Relaxed structures from a DFT study of Co substituting for Si at the coincidence interface of B20 CoSi(001) with Ru(0001)

They can include metastable forms and reference structures, such as a clean host or a free molecule. Learned potentials proposed many of the starting structures, and made any amorphous part.

A periodic cell (Co61Ru60Si59, net moment 13.1 μB), relaxed in r2SCAN with the first 35 atoms held:
180
Lattice="8.7644 4.3822 0 -4.3822 8.7644 0 -0.4454 -0.5317 22.0139" pbc="T T T"
Ru 6.152 5.039 18.235
Ru -1.704 7.624 18.247
Ru 2.967 8.652 18.239
Ru 4.85 10.353 18.237
Ru 2.068 1.656 18.336
Ru 1.381 4.234 18.259
Ru 0.808 6.862 18.334
Ru 5.459 7.745 18.303
Ru 2.334 11.246 18.254
Ru 4.05 3.344 18.369
Ru -1.215 5.095 18.37
Ru 0.221 9.456 18.442
Ru -0.606 2.473 18.492
Ru -0.081 -0.174 18.567
Ru 3.491 5.972 18.563
Si 1.518 5.778 20.31
Si -2.846 5.906 20.283
Si 5.727 5.969 20.322
Co 2.265 7.986 20.345
Si 1.44 10.272 20.301
Co 2.367 3.61 20.377
Co -2.054 3.701 20.404
Co 6.685 3.731 20.366
Co -2.191 8.228 20.38
Si 1.256 1.531 20.461
Si 0.102 3.701 20.8
Si 4.454 8.05 20.829
Si 0.047 8.065 20.764
Si 4.497 3.641 21.019
Co -0.761 5.935 21.112
Si -4.341 8.024 21.062
Co 3.595 10.253 21.07
Co -0.853 1.538 21.203
Co 3.602 5.895 21.247
Co -0.76 10.262 21.161
Co 1.797 5.444 0.419
Co -2.604 5.495 0.404
Co 1.8 9.838 0.392
Co 1.776 1.113 0.497
Si 2.696 3.312 0.506
Co 6.171 5.485 0.455
Si -1.698 7.725 0.453
Si 2.665 7.69 0.493
Si 7.044 7.737 0.499
Si 2.693 12.083 0.465
Si -0.339 5.518 1.237
Si 4.04 9.891 1.246
Si -0.357 1.147 1.298
Co 4.947 3.251 1.345
Si 4.049 5.513 1.315
Co -3.851 7.644 1.328
Co 0.539 7.644 1.342
Si -0.33 9.881 1.263
Co 0.546 3.278 1.369
Co 4.933 7.66 1.374
Co -1.658 4.218 2.614
Co 2.726 4.2 2.627
Co 7.1 4.197 2.606
Co -1.654 8.575 2.61
Co 2.721 8.584 2.608
Si 1.855 1.964 2.689
Si -2.532 6.345 2.652
Si 1.848 6.335 2.671
Si 6.232 6.345 2.688
Si 1.857 10.711 2.663
Co -0.396 2.018 3.544
Co 3.996 2.014 3.533
Si 4.869 4.147 3.493
Si 0.48 4.156 3.497
Co -0.393 6.39 3.522
Co 3.991 6.384 3.546
Si -3.9 8.535 3.472
Si 0.484 8.534 3.476
Si 4.857 8.538 3.49
Co 3.99 10.776 3.521
Co 1.793 1.094 4.806
Co -2.587 5.484 4.8
Co 1.803 5.472 4.818
Co 6.182 5.471 4.822
Si -1.708 7.718 4.842
Co 1.803 9.856 4.803
Si -1.714 3.335 4.866
Si 2.674 3.333 4.88
Si 2.673 7.709 4.852
Si 2.672 12.097 4.854
Si -0.334 1.157 5.679
Co 4.915 3.29 5.744
Si -0.342 5.53 5.669
Si 4.043 5.511 5.688
Co 4.912 7.649 5.734
Co -3.864 7.673 5.725
Co 0.541 7.657 5.714
Si -0.332 9.913 5.662
Si 4.039 9.915 5.664
Co 0.535 3.288 5.757
Co -1.66 4.221 6.991
Co 2.743 4.214 7.039
Co 7.132 4.231 6.992
Si -2.533 6.382 7.04
Co -1.638 8.611 6.952
Co 2.749 8.592 6.979
Si 1.855 10.741 7.048
Si 1.857 1.963 7.095
Si 6.237 6.337 7.1
Si 1.853 6.351 7.093
Si 0.485 8.529 7.83
Si 4.851 8.526 7.839
Co -0.384 1.994 7.934
Co 3.986 1.975 7.923
Si 4.887 4.124 7.92
Si 0.456 4.21 7.873
Co -0.405 6.421 7.882
Co 4.004 6.359 7.93
Si -3.873 8.552 7.862
Co 3.944 10.819 7.901
Co -2.666 5.468 9.091
Co 1.873 9.812 9.125
Co 1.955 0.978 9.24
Si -1.674 3.353 9.302
Co 1.827 5.429 9.251
Co 6.259 5.399 9.284
Si 2.81 7.738 9.375
Si 2.71 3.231 9.463
Si 2.717 12.029 9.69
Si -1.576 7.57 9.766
Co 0.695 7.543 9.922
Co -3.775 7.634 9.925
Co 4.876 3.155 10.023
Co 0.542 3.341 9.989
Co -0.563 5.374 10.027
Co 4.979 7.647 10.008
Si -0.198 9.684 10.05
Si -0.153 1.078 10.051
Si 4.08 5.504 10.059
Si 4.016 9.895 10.077
Ru -1.688 3.61 11.795
Ru 2.948 4.399 11.777
Ru -2.332 6.255 11.886
Ru 2.383 7.1 11.916
Ru 1.839 9.714 11.877
Ru -2.876 8.84 11.981
Ru 3.829 11.502 12.047
Ru 3.499 1.865 12.06
Ru 5.665 3.636 12.149
Ru 0.476 5.326 12.083
Ru 7.572 5.36 12.098
Ru 5.106 6.221 12.104
Ru -0.255 7.973 12.08
Ru 4.462 8.818 12.127
Ru 0.958 2.627 12.159
Ru -0.017 -0.164 14.132
Ru -0.64 2.46 14.121
Ru 4.049 3.344 14.129
Ru -1.202 5.055 14.067
Ru 3.46 5.942 14.109
Ru 0.869 6.828 14.119
Ru -1.821 7.679 14.095
Ru 2.861 8.552 14.074
Ru 0.257 9.48 14.088
Ru 4.936 10.359 14.116
Ru 2.302 11.174 14.122
Ru 2.042 1.54 14.22
Ru 1.472 4.178 14.159
Ru 5.574 7.69 14.175
Ru 6.112 5.085 14.262
Ru 3.609 1.854 16.247
Ru 5.596 3.566 16.224
Ru 0.327 5.376 16.209
Ru -2.258 6.202 16.199
Ru -0.225 8 16.178
Ru 4.447 8.861 16.168
Ru 1.8 9.706 16.209
Ru 3.852 11.539 16.194
Ru 0.909 2.72 16.27
Ru -1.671 3.602 16.269
Ru 3.008 4.502 16.271
Ru 7.739 5.377 16.28
Ru 4.981 6.248 16.259
Ru 2.41 7.097 16.259
Ru -2.849 8.823 16.275

A periodic cell (Co61Ru60Si59, net moment 8.6 μB), relaxed in r2SCAN with the first 35 atoms held:
180
Lattice="8.7644 4.3822 0 -4.3822 8.7644 0 -0.4454 -0.5317 22.0139" pbc="T T T"
Ru 6.152 5.039 18.235
Ru -1.704 7.624 18.247
Ru 2.967 8.652 18.239
Ru 4.85 10.353 18.237
Ru 2.068 1.656 18.336
Ru 1.381 4.234 18.259
Ru 0.808 6.862 18.334
Ru 5.459 7.745 18.303
Ru 2.334 11.246 18.254
Ru 4.05 3.344 18.369
Ru -1.215 5.095 18.37
Ru 0.221 9.456 18.442
Ru -0.606 2.473 18.492
Ru -0.081 -0.174 18.567
Ru 3.491 5.972 18.563
Si 1.518 5.778 20.31
Si -2.846 5.906 20.283
Si 5.727 5.969 20.322
Co 2.265 7.986 20.345
Si 1.44 10.272 20.301
Co 2.367 3.61 20.377
Co -2.054 3.701 20.404
Co 6.685 3.731 20.366
Co -2.191 8.228 20.38
Si 1.256 1.531 20.461
Si 0.102 3.701 20.8
Si 4.454 8.05 20.829
Si 0.047 8.065 20.764
Si 4.497 3.641 21.019
Co -0.761 5.935 21.112
Si -4.341 8.024 21.062
Co 3.595 10.253 21.07
Co -0.853 1.538 21.203
Co 3.602 5.895 21.247
Co -0.76 10.262 21.161
Co 1.786 5.449 0.421
Co -2.596 5.503 0.399
Co 1.791 9.836 0.403
Co 1.77 1.118 0.497
Si 2.692 3.315 0.503
Co 6.172 5.497 0.454
Si -1.7 7.733 0.454
Si 2.667 7.697 0.49
Si 7.045 7.742 0.502
Si 2.689 12.092 0.465
Si -0.346 5.527 1.245
Si 4.042 9.9 1.242
Si -0.364 1.154 1.296
Co 4.937 3.262 1.34
Si 4.052 5.525 1.314
Co -3.854 7.65 1.327
Co 0.543 7.653 1.342
Si -0.337 9.893 1.264
Co 0.544 3.29 1.373
Co 4.927 7.675 1.369
Co -1.665 4.228 2.621
Co 2.717 4.218 2.618
Co 7.094 4.208 2.609
Co -1.659 8.589 2.609
Co 2.712 8.599 2.602
Si 1.848 1.975 2.685
Si 1.843 6.348 2.676
Si -2.532 6.356 2.652
Si 6.228 6.36 2.684
Si 1.85 10.728 2.66
Co -0.405 2.035 3.543
Co 3.984 2.035 3.533
Si 0.475 4.176 3.496
Si 4.862 4.168 3.481
Co -0.394 6.404 3.522
Co 3.987 6.41 3.546
Si -3.906 8.551 3.462
Si 0.476 8.551 3.476
Si 4.855 8.554 3.493
Co 3.988 10.79 3.521
Co 1.784 1.101 4.804
Co -2.592 5.504 4.806
Co 1.8 5.499 4.827
Co 6.161 5.492 4.823
Si -1.713 7.731 4.834
Co 1.794 9.881 4.801
Si 2.664 12.119 4.838
Si -1.728 3.357 4.873
Si 2.665 3.358 4.869
Si 2.67 7.735 4.861
Si -0.344 1.185 5.671
Co 0.528 3.312 5.74
Co 4.9 3.325 5.749
Si -0.347 5.55 5.669
Si 4.036 5.561 5.7
Co -3.86 7.703 5.728
Co 0.527 7.677 5.718
Si -0.34 9.936 5.655
Si 4.038 9.939 5.665
Co 4.906 7.69 5.774
Co -1.647 8.633 6.946
Co 2.752 4.243 7.029
Co -1.655 4.251 7
Co 7.115 4.263 6.956
Si -2.532 6.401 7.041
Co 2.747 8.632 6.983
Si 1.849 10.779 7.028
Si 1.841 1.985 7.066
Si 1.857 6.392 7.096
Si 6.221 6.366 7.12
Si 0.491 4.211 7.849
Si 0.473 8.545 7.823
Co -0.386 2.023 7.925
Co 3.947 2.028 7.902
Si 4.89 4.153 7.924
Co -0.413 6.446 7.908
Si -3.906 8.593 7.858
Si 4.815 8.6 7.93
Co 3.943 10.873 7.885
Co 3.99 6.419 7.958
Co -2.57 5.521 9.113
Co 1.778 9.847 9.075
Co 1.921 1.026 9.208
Co 1.826 5.479 9.225
Si -1.672 3.338 9.287
Co 6.266 5.376 9.302
Si 2.651 3.292 9.452
Si 2.84 7.858 9.502
Si -1.597 7.686 9.725
Co -3.776 7.657 9.928
Si 2.687 11.913 9.87
Co 4.821 3.183 10.018
Co 0.475 3.413 10
Si -0.504 5.474 9.99
Co 0.681 7.611 9.958
Co 5.045 7.625 10.045
Si -0.248 9.735 10.038
Si -0.159 1.158 10.06
Si 4.071 5.523 10.052
Co 4.002 9.87 10.065
Ru 2.972 4.392 11.769
Ru -2.304 6.233 11.81
Ru 1.842 9.688 11.844
Ru -1.693 3.573 11.862
Ru 2.406 7.083 11.942
Ru 0.466 5.319 12.042
Ru -2.861 8.851 11.988
Ru 3.837 11.459 12.048
Ru 3.506 1.858 12.081
Ru 7.588 5.323 12.101
Ru 5.099 6.192 12.114
Ru -0.278 7.981 12.097
Ru 4.452 8.805 12.125
Ru 0.951 2.626 12.153
Ru 5.666 3.62 12.153
Ru -1.205 5.05 14.05
Ru -0.008 -0.18 14.132
Ru -0.632 2.451 14.121
Ru 4.047 3.339 14.138
Ru 3.456 5.928 14.114
Ru 0.861 6.825 14.118
Ru -1.828 7.671 14.105
Ru 2.866 8.543 14.074
Ru 0.256 9.473 14.097
Ru 4.945 10.339 14.12
Ru 2.311 11.162 14.122
Ru 2.037 1.532 14.224
Ru 1.474 4.164 14.162
Ru 5.574 7.682 14.172
Ru 6.113 5.075 14.263
Ru 5.599 3.561 16.226
Ru 0.328 5.37 16.2
Ru -2.252 6.194 16.199
Ru -0.224 7.994 16.182
Ru 4.449 8.854 16.169
Ru 1.802 9.702 16.21
Ru 3.856 11.532 16.196
Ru 3.61 1.849 16.251
Ru 0.908 2.715 16.274
Ru -1.672 3.596 16.272
Ru 3.007 4.499 16.273
Ru 7.739 5.368 16.281
Ru 4.981 6.243 16.259
Ru 2.409 7.092 16.262
Ru -2.851 8.817 16.281

A periodic cell (Co61Ru60Si59, net moment 9.9 μB), relaxed in r2SCAN with the first 35 atoms held:
180
Lattice="8.7644 4.3822 0 -4.3822 8.7644 0 -0.4454 -0.5317 22.0139" pbc="T T T"
Ru 6.152 5.039 18.235
Ru -1.704 7.624 18.247
Ru 2.967 8.652 18.239
Ru 4.85 10.353 18.237
Ru 2.068 1.656 18.336
Ru 1.381 4.234 18.259
Ru 0.808 6.862 18.334
Ru 5.459 7.745 18.303
Ru 2.334 11.246 18.254
Ru 4.05 3.344 18.369
Ru -1.215 5.095 18.37
Ru 0.221 9.456 18.442
Ru -0.606 2.473 18.492
Ru -0.081 -0.174 18.567
Ru 3.491 5.972 18.563
Si 1.518 5.778 20.31
Si -2.846 5.906 20.283
Si 5.727 5.969 20.322
Co 2.265 7.986 20.345
Si 1.44 10.272 20.301
Co 2.367 3.61 20.377
Co -2.054 3.701 20.404
Co 6.685 3.731 20.366
Co -2.191 8.228 20.38
Si 1.256 1.531 20.461
Si 0.102 3.701 20.8
Si 4.454 8.05 20.829
Si 0.047 8.065 20.764
Si 4.497 3.641 21.019
Co -0.761 5.935 21.112
Si -4.341 8.024 21.062
Co 3.595 10.253 21.07
Co -0.853 1.538 21.203
Co 3.602 5.895 21.247
Co -0.76 10.262 21.161
Co 1.799 5.441 0.419
Co -2.6 5.489 0.402
Co 1.803 9.827 0.398
Co 1.781 1.107 0.497
Si 2.7 3.307 0.507
Co 6.18 5.484 0.451
Si -1.695 7.721 0.455
Si 2.67 7.685 0.494
Si 7.048 7.731 0.501
Si 2.695 12.079 0.469
Si -0.336 5.506 1.238
Si 4.044 9.882 1.244
Si -0.353 1.137 1.298
Co 4.949 3.248 1.344
Si 4.057 5.501 1.313
Co -3.844 7.634 1.33
Co 0.546 7.629 1.349
Si -0.322 9.878 1.264
Co 0.553 3.268 1.37
Co 4.937 7.648 1.378
Co -1.651 4.204 2.619
Co 2.733 4.189 2.63
Co 7.113 4.184 2.614
Co -1.64 8.562 2.612
Co 2.729 8.569 2.609
Si 1.862 1.95 2.692
Si -2.525 6.329 2.654
Si 1.858 6.32 2.674
Si 6.243 6.33 2.689
Si 1.865 10.701 2.661
Co -0.387 1.996 3.55
Co 4.008 1.996 3.534
Si 0.488 4.136 3.496
Si 4.881 4.13 3.493
Co -0.385 6.372 3.525
Si -3.889 8.518 3.476
Si 0.493 8.516 3.48
Si 4.868 8.521 3.494
Co 4.001 10.756 3.524
Co 4.002 6.369 3.551
Co 1.806 1.074 4.811
Co -2.57 5.457 4.806
Co 1.809 5.455 4.821
Co 6.192 5.451 4.827
Si -1.7 7.693 4.841
Co 1.817 9.834 4.799
Si -1.7 3.313 4.872
Si 2.689 3.312 4.874
Si 2.683 7.689 4.858
Si 2.687 12.079 4.857
Si -0.32 1.128 5.691
Co 0.547 3.256 5.745
Co 4.936 3.272 5.74
Si -0.332 5.498 5.676
Si 4.057 5.5 5.698
Co 0.542 7.62 5.723
Co 4.932 7.633 5.74
Co -3.843 7.651 5.716
Si -0.315 9.891 5.659
Si 4.053 9.889 5.668
Co -1.617 8.575 6.947
Co -1.627 4.186 7.011
Co 2.75 4.191 7.009
Co 7.126 4.208 7.002
Si -2.526 6.346 7.043
Co 2.758 8.562 6.98
Si 1.876 10.714 7.045
Si 1.896 1.973 7.12
Si 1.861 6.324 7.103
Si 6.237 6.305 7.11
Si -3.882 8.516 7.847
Si 0.51 8.497 7.831
Co 4.037 1.924 7.887
Si 0.55 4.137 7.87
Si 4.85 4.096 7.927
Co -0.408 6.387 7.922
Si 4.853 8.505 7.857
Co 3.967 10.778 7.903
Co -0.363 1.979 7.95
Co 4.003 6.342 7.95
Co -2.619 5.442 9.103
Co 1.88 9.783 9.126
Co 1.93 0.927 9.17
Si -1.722 3.276 9.295
Co 6.24 5.371 9.291
Co 1.758 5.452 9.307
Si 2.8 7.715 9.397
Co 2.66 3.225 9.497
Si -1.603 7.634 9.654
Si 2.739 12.012 9.655
Co -3.779 7.61 9.927
Co 4.92 3.113 10.011
Co 0.403 3.393 10.034
Si -0.589 5.421 10.013
Co 0.667 7.557 9.959
Co 4.964 7.615 10.024
Si -0.229 9.707 10.023
Si -0.145 1.071 10.063
Si 4.047 5.423 10.066
Si 4.035 9.872 10.075
Ru -1.724 3.597 11.838
Ru -2.316 6.268 11.832
Ru 2.955 4.449 11.915
Ru 2.391 7.122 11.935
Ru 1.825 9.735 11.856
Ru 3.469 1.903 12.028
Ru 0.458 5.346 12.031
Ru -2.891 8.86 11.983
Ru 3.827 11.508 12.043
Ru 5.668 3.645 12.14
Ru 7.565 5.367 12.104
Ru 5.082 6.219 12.112
Ru -0.28 8.01 12.088
Ru 4.454 8.823 12.136
Ru 0.96 2.664 12.154
Ru -0.021 -0.157 14.129
Ru -0.642 2.475 14.122
Ru 4.047 3.349 14.122
Ru -1.214 5.065 14.064
Ru 3.448 5.958 14.114
Ru 0.849 6.845 14.114
Ru -1.827 7.69 14.1
Ru 2.851 8.566 14.076
Ru 0.251 9.492 14.084
Ru 4.935 10.368 14.114
Ru 2.296 11.184 14.121
Ru 2.034 1.549 14.207
Ru 1.46 4.19 14.165
Ru 5.57 7.694 14.178
Ru 6.105 5.091 14.264
Ru 3.607 1.859 16.241
Ru 5.593 3.569 16.222
Ru 0.319 5.382 16.201
Ru -2.261 6.206 16.198
Ru -0.229 8.009 16.183
Ru 4.444 8.867 16.165
Ru 1.797 9.714 16.209
Ru 3.85 11.543 16.194
Ru 0.906 2.722 16.268
Ru -1.674 3.608 16.271
Ru 3.006 4.507 16.275
Ru 7.738 5.38 16.282
Ru 4.976 6.251 16.262
Ru 2.403 7.104 16.261
Ru -2.853 8.83 16.274

A periodic cell (Co61Ru60Si59, net moment 5.7 μB), relaxed in r2SCAN with the first 35 atoms held:
180
Lattice="8.7644 4.3822 0 -4.3822 8.7644 0 -0.4454 -0.5317 22.0139" pbc="T T T"
Ru 6.152 5.039 18.235
Ru -1.704 7.624 18.247
Ru 2.967 8.652 18.239
Ru 4.85 10.353 18.237
Ru 2.068 1.656 18.336
Ru 1.381 4.234 18.259
Ru 0.808 6.862 18.334
Ru 5.459 7.745 18.303
Ru 2.334 11.246 18.254
Ru 4.05 3.344 18.369
Ru -1.215 5.095 18.37
Ru 0.221 9.456 18.442
Ru -0.606 2.473 18.492
Ru -0.081 -0.174 18.567
Ru 3.491 5.972 18.563
Si 1.518 5.778 20.31
Si -2.846 5.906 20.283
Si 5.727 5.969 20.322
Co 2.265 7.986 20.345
Si 1.44 10.272 20.301
Co 2.367 3.61 20.377
Co -2.054 3.701 20.404
Co 6.685 3.731 20.366
Co -2.191 8.228 20.38
Si 1.256 1.531 20.461
Si 0.102 3.701 20.8
Si 4.454 8.05 20.829
Si 0.047 8.065 20.764
Si 4.497 3.641 21.019
Co -0.761 5.935 21.112
Si -4.341 8.024 21.062
Co 3.595 10.253 21.07
Co -0.853 1.538 21.203
Co 3.602 5.895 21.247
Co -0.76 10.262 21.161
Co 1.794 5.44 0.418
Co -2.613 5.489 0.409
Co 6.174 5.487 0.45
Co 1.801 9.835 0.397
Co 1.772 1.112 0.497
Si 2.697 3.309 0.505
Si -1.698 7.726 0.456
Si 2.659 7.689 0.49
Si 7.043 7.732 0.493
Si 2.686 12.08 0.468
Si -0.339 5.522 1.236
Si -0.364 1.139 1.295
Co 4.941 3.251 1.345
Si 4.049 5.503 1.309
Co -3.856 7.637 1.329
Co 0.536 7.645 1.341
Si -0.331 9.88 1.262
Si 4.03 9.891 1.25
Co 0.542 3.273 1.37
Co 4.932 7.659 1.371
Co -1.659 4.217 2.601
Co 2.717 4.199 2.625
Co 7.103 4.188 2.616
Co -1.665 8.572 2.613
Co 2.714 8.578 2.607
Si 1.853 1.958 2.686
Si -2.54 6.344 2.661
Si 1.84 6.332 2.665
Si 6.231 6.338 2.676
Si 1.856 10.708 2.667
Co -0.399 2.018 3.535
Co 3.99 2.006 3.536
Si 4.867 4.136 3.486
Si 0.475 4.156 3.491
Co -0.398 6.39 3.526
Co 3.987 6.376 3.54
Si -3.907 8.526 3.475
Si 0.473 8.534 3.47
Si 4.846 8.539 3.484
Co 3.985 10.77 3.553
Co 1.777 1.08 4.813
Co -2.595 5.466 4.803
Co 1.787 5.473 4.815
Co 6.16 5.475 4.811
Si -1.723 7.706 4.845
Si 2.658 7.706 4.838
Co 1.786 9.843 4.817
Si -1.721 3.325 4.857
Si 2.669 3.332 4.865
Si 2.666 12.093 4.866
Si -0.356 1.163 5.679
Co 0.531 3.277 5.739
Co 4.907 3.295 5.741
Si -0.351 5.541 5.665
Si 4.027 5.504 5.683
Co 4.882 7.631 5.693
Co 0.527 7.667 5.729
Si -0.342 9.921 5.672
Si 4.069 9.89 5.732
Co -3.855 7.679 5.753
Co -1.62 4.226 6.958
Co 2.728 4.195 7.016
Co 7.098 4.266 6.985
Co -1.656 8.612 6.955
Co 2.694 8.586 6.962
Si 1.847 1.966 7.084
Si -2.586 6.318 7.088
Si 1.84 6.336 7.077
Si 6.176 6.4 7.137
Si 1.836 10.762 7.058
Si 0.492 4.191 7.842
Co -0.411 2.021 7.922
Co 3.959 1.988 7.935
Si 4.866 4.132 7.917
Co 3.972 6.333 7.912
Co -0.43 6.434 7.884
Si 0.465 8.538 7.851
Si -3.912 8.586 7.872
Co 4.885 8.609 7.909
Co 3.912 10.884 7.932
Co 1.857 9.837 9.122
Co 1.923 1.015 9.228
Co 1.829 5.436 9.211
Co -2.527 5.562 9.216
Si -1.727 3.355 9.267
Co 6.23 5.392 9.294
Si 2.802 7.748 9.317
Si 2.647 3.262 9.49
Si -1.603 7.679 9.763
Si 2.688 12.027 9.766
Co 0.685 7.583 9.949
Co -3.796 7.684 9.944
Co 4.832 3.174 10.029
Co 0.45 3.389 9.99
Si -0.462 5.475 9.977
Co 4.968 7.615 10.035
Si 4.046 9.903 10.046
Si -0.182 1.143 10.051
Si 4.039 5.497 10.053
Si -0.204 9.715 10.053
Ru -1.685 3.595 11.82
Ru 2.98 4.407 11.816
Ru -2.294 6.251 11.888
Ru 2.412 7.113 11.914
Ru 1.846 9.722 11.872
Ru 0.467 5.335 12.046
Ru -2.87 8.856 11.995
Ru 3.502 1.872 12.07
Ru 0.957 2.644 12.148
Ru 7.579 5.349 12.105
Ru 5.103 6.215 12.106
Ru -0.26 7.997 12.095
Ru 4.46 8.836 12.118
Ru 3.835 11.497 12.05
Ru 5.67 3.637 12.156
Ru -0.013 -0.164 14.135
Ru -0.631 2.464 14.117
Ru 4.048 3.349 14.134
Ru -1.204 5.059 14.056
Ru 3.454 5.944 14.107
Ru 0.868 6.835 14.115
Ru -1.817 7.691 14.109
Ru 2.866 8.557 14.069
Ru 0.261 9.488 14.092
Ru 4.944 10.361 14.116
Ru 2.308 11.177 14.13
Ru 2.04 1.546 14.225
Ru 1.473 4.178 14.161
Ru 5.574 7.691 14.171
Ru 6.113 5.088 14.266
Ru 3.611 1.855 16.249
Ru 5.597 3.567 16.225
Ru 0.327 5.376 16.201
Ru -2.255 6.201 16.201
Ru -0.22 8.002 16.182
Ru 4.449 8.863 16.163
Ru 1.804 9.708 16.211
Ru 3.856 11.539 16.197
Ru -1.025 0.996 16.283
Ru 0.908 2.722 16.271
Ru -1.67 3.603 16.268
Ru 3.007 4.506 16.275
Ru 4.98 6.251 16.259
Ru 2.411 7.099 16.26
Ru -2.85 8.826 16.279

A periodic cell (Co61Ru60Si59, net moment 10.1 μB), relaxed in r2SCAN with the first 35 atoms held:
180
Lattice="8.7644 4.3822 0 -4.3822 8.7644 0 -0.4454 -0.5317 22.0139" pbc="T T T"
Ru 6.152 5.039 18.235
Ru -1.704 7.624 18.247
Ru 2.967 8.652 18.239
Ru 4.85 10.353 18.237
Ru 2.068 1.656 18.336
Ru 1.381 4.234 18.259
Ru 0.808 6.862 18.334
Ru 5.459 7.745 18.303
Ru 2.334 11.246 18.254
Ru 4.05 3.344 18.369
Ru -1.215 5.095 18.37
Ru 0.221 9.456 18.442
Ru -0.606 2.473 18.492
Ru -0.081 -0.174 18.567
Ru 3.491 5.972 18.563
Si 1.518 5.778 20.31
Si -2.846 5.906 20.283
Si 5.727 5.969 20.322
Co 2.265 7.986 20.345
Si 1.44 10.272 20.301
Co 2.367 3.61 20.377
Co -2.054 3.701 20.404
Co 6.685 3.731 20.366
Co -2.191 8.228 20.38
Si 1.256 1.531 20.461
Si 0.102 3.701 20.8
Si 4.454 8.05 20.829
Si 0.047 8.065 20.764
Si 4.497 3.641 21.019
Co -0.761 5.935 21.112
Si -4.341 8.024 21.062
Co 3.595 10.253 21.07
Co -0.853 1.538 21.203
Co 3.602 5.895 21.247
Co -0.76 10.262 21.161
Co 1.785 5.442 0.424
Co -2.595 5.5 0.402
Co 1.802 9.84 0.394
Co 1.775 1.116 0.498
Si 2.698 3.311 0.504
Co 6.172 5.489 0.457
Si -1.699 7.729 0.456
Si 2.671 7.697 0.496
Si 7.041 7.741 0.5
Si 2.693 12.086 0.465
Si -0.347 5.527 1.246
Si 4.046 9.896 1.246
Si -0.357 1.147 1.298
Co 4.948 3.256 1.345
Si 4.054 5.519 1.316
Co 0.541 7.647 1.337
Co -3.849 7.652 1.33
Si -0.329 9.884 1.264
Co 0.55 3.284 1.376
Co 4.929 7.667 1.375
Co -1.654 4.219 2.621
Co 2.719 4.213 2.616
Co 7.099 4.201 2.607
Co -1.653 8.581 2.614
Co 2.719 8.591 2.612
Si 1.857 1.965 2.692
Si -2.529 6.35 2.654
Si 1.842 6.345 2.68
Si 6.229 6.352 2.685
Si 1.858 10.717 2.665
Co -0.397 2.026 3.539
Co 3.995 2.021 3.537
Si 0.479 4.169 3.501
Si 4.868 4.154 3.491
Co -0.392 6.399 3.531
Co 3.986 6.39 3.546
Si -3.898 8.539 3.475
Si 0.483 8.538 3.48
Si 4.857 8.545 3.493
Co 3.992 10.782 3.525
Co 1.798 1.096 4.811
Co -2.586 5.494 4.806
Co 1.798 5.486 4.828
Co 6.18 5.483 4.815
Co 1.798 9.863 4.809
Si -1.718 3.344 4.866
Si 2.675 3.345 4.877
Si -1.705 7.725 4.854
Si 2.671 7.716 4.86
Si 2.67 12.107 4.851
Si -0.336 1.162 5.67
Co 0.537 3.294 5.74
Co 4.908 3.306 5.738
Si -0.342 5.541 5.68
Si 4.042 5.527 5.69
Co -3.86 7.682 5.731
Co 0.539 7.659 5.729
Co 4.908 7.673 5.739
Si -0.333 9.922 5.673
Si 4.043 9.927 5.676
Co -1.663 4.227 6.987
Co 2.733 4.231 7.032
Co 7.126 4.245 6.979
Si -2.536 6.385 7.05
Co -1.625 8.613 6.979
Co 2.734 8.614 6.98
Si 1.855 10.775 7.037
Si 1.86 1.97 7.075
Si 6.227 6.341 7.092
Si 1.858 6.394 7.159
Si 0.485 4.197 7.839
Si 0.521 8.54 7.844
Co -0.381 2 7.915
Co 3.973 2.006 7.927
Si 4.876 4.141 7.923
Co -0.417 6.422 7.928
Co 4.031 6.351 7.91
Si 4.81 8.539 7.881
Si -3.892 8.562 7.861
Co 3.938 10.835 7.914
Co -2.614 5.476 9.101
Co 1.829 9.918 9.136
Co 1.919 1.022 9.217
Si -1.662 3.32 9.251
Co 1.768 5.433 9.276
Co 6.216 5.408 9.293
Si 2.658 3.269 9.468
Co 2.87 7.853 9.454
Si -1.615 7.669 9.65
Si 2.689 12.07 9.812
Co 0.68 7.57 9.945
Co -3.79 7.662 9.928
Si -0.174 1.121 10.047
Co 4.825 3.192 10.036
Co 0.468 3.383 9.994
Si -0.574 5.425 10.008
Co 5.094 7.659 10.045
Si -0.239 9.725 10.048
Si 3.986 5.648 10.063
Si 4.041 9.916 10.074
Ru -1.672 3.575 11.849
Ru 2.971 4.409 11.764
Ru -2.299 6.252 11.821
Ru 1.848 9.695 11.858
Ru 0.474 5.341 12.028
Ru 2.392 7.092 11.956
Ru -2.882 8.849 11.991
Ru 3.502 1.873 12.075
Ru 0.954 2.63 12.148
Ru 7.576 5.342 12.101
Ru 5.101 6.211 12.104
Ru -0.279 8 12.077
Ru 4.45 8.811 12.118
Ru 3.833 11.492 12.051
Ru 5.661 3.626 12.159
Ru -0.015 -0.171 14.133
Ru -0.63 2.458 14.118
Ru 4.044 3.345 14.138
Ru -1.207 5.056 14.052
Ru 3.454 5.934 14.115
Ru 0.853 6.83 14.114
Ru -1.822 7.678 14.098
Ru 2.857 8.549 14.077
Ru 0.258 9.479 14.088
Ru 4.942 10.35 14.112
Ru 2.306 11.17 14.129
Ru 2.037 1.541 14.224
Ru 1.469 4.173 14.154
Ru 5.574 7.689 14.167
Ru 6.11 5.081 14.264
Ru 3.61 1.852 16.247
Ru 5.595 3.565 16.227
Ru 0.325 5.373 16.199
Ru -2.257 6.198 16.198
Ru -0.227 7.999 16.18
Ru 4.448 8.859 16.164
Ru 1.801 9.704 16.21
Ru 3.855 11.535 16.195
Ru 0.908 2.72 16.271
Ru -1.673 3.599 16.268
Ru 3.003 4.501 16.271
Ru 7.74 5.373 16.282
Ru 4.98 6.248 16.257
Ru 2.407 7.095 16.262
Ru -2.85 8.821 16.277
